Relaxed point defects in Bi4Y2S9 (C2/m)

Each is one defect in a periodic cell, named by the atoms that it adds and removes. Nearby atoms may have rearranged, and its site needn't be the most stable one. Unless it was free, the lattice is the bulk crystal's, which may come from another functional.

One S vacancy (Bi16S35Y8), relaxed in HSE06+D3(BJ):
59
Lattice="0 11.9642 0 5.7036 -5.9821 -8.9921 -8.0313 5.9821 -9.0171" pbc="T T T"
S -2.325 7.882 -18.002
S -2.325 11.96 -18
Bi -3.463 2.001 -16.134
Bi -3.469 9.98 -16.131
S -1.144 1.929 -14.831
S -1.159 5.938 -14.847
S -1.168 10.008 -14.832
S 1.121 1.982 -12.195
S -2.341 4.053 -12.167
S -5.706 5.994 -12.169
S -2.33 7.908 -12.164
S -5.776 10.033 -12.177
S -2.268 11.99 -12.205
S -5.768 13.906 -12.173
S 1.083 -1.974 -12.145
S 1.158 5.986 -12.14
Bi -3.471 1.996 -10.897
Bi 3.403 2.003 -10.86
Bi -3.446 10.002 -10.915
Bi 3.442 -1.964 -10.839
Bi -0.039 4.021 -10.831
Bi -0.035 7.972 -10.849
Y 0.012 0.005 -10.73
Y -3.442 5.974 -10.675
Y 3.408 5.988 -10.651
Y -6.898 11.966 -10.685
S 5.699 -1.9 -8.995
S 2.277 0.021 -9.005
S -1.145 1.884 -9.006
S -4.609 4.1 -9.015
S 2.254 4.091 -8.976
S -1.171 5.912 -8.99
S -4.585 7.924 -8.978
S 2.264 7.885 -8.984
S -1.193 10.128 -9.017
S -4.577 11.929 -9.002
Y -2.265 12.062 -7.428
Y 4.601 -0.014 -7.285
Y -5.752 5.961 -7.307
Y 1.093 6.012 -7.28
Bi 1.142 1.985 -7.116
Bi -2.298 4.03 -7.13
Bi -2.494 8.121 -7.088
Bi -5.568 9.859 -7.107
Bi 1.102 9.962 -7.13
Bi -5.739 13.91 -7.121
S -0.055 7.969 -5.861
S 3.422 -1.94 -5.835
S -0.106 -0.011 -5.84
S 3.441 1.932 -5.825
S -0.004 4.042 -5.823
S -3.504 6.032 -5.83
S 3.378 5.993 -5.825
S -3.429 13.86 -5.836
S -1.104 5.996 -3.169
S -1.193 10.046 -3.178
S -1.145 1.941 -3.139
Bi 1.136 2.004 -1.858
Bi 1.131 9.992 -1.872
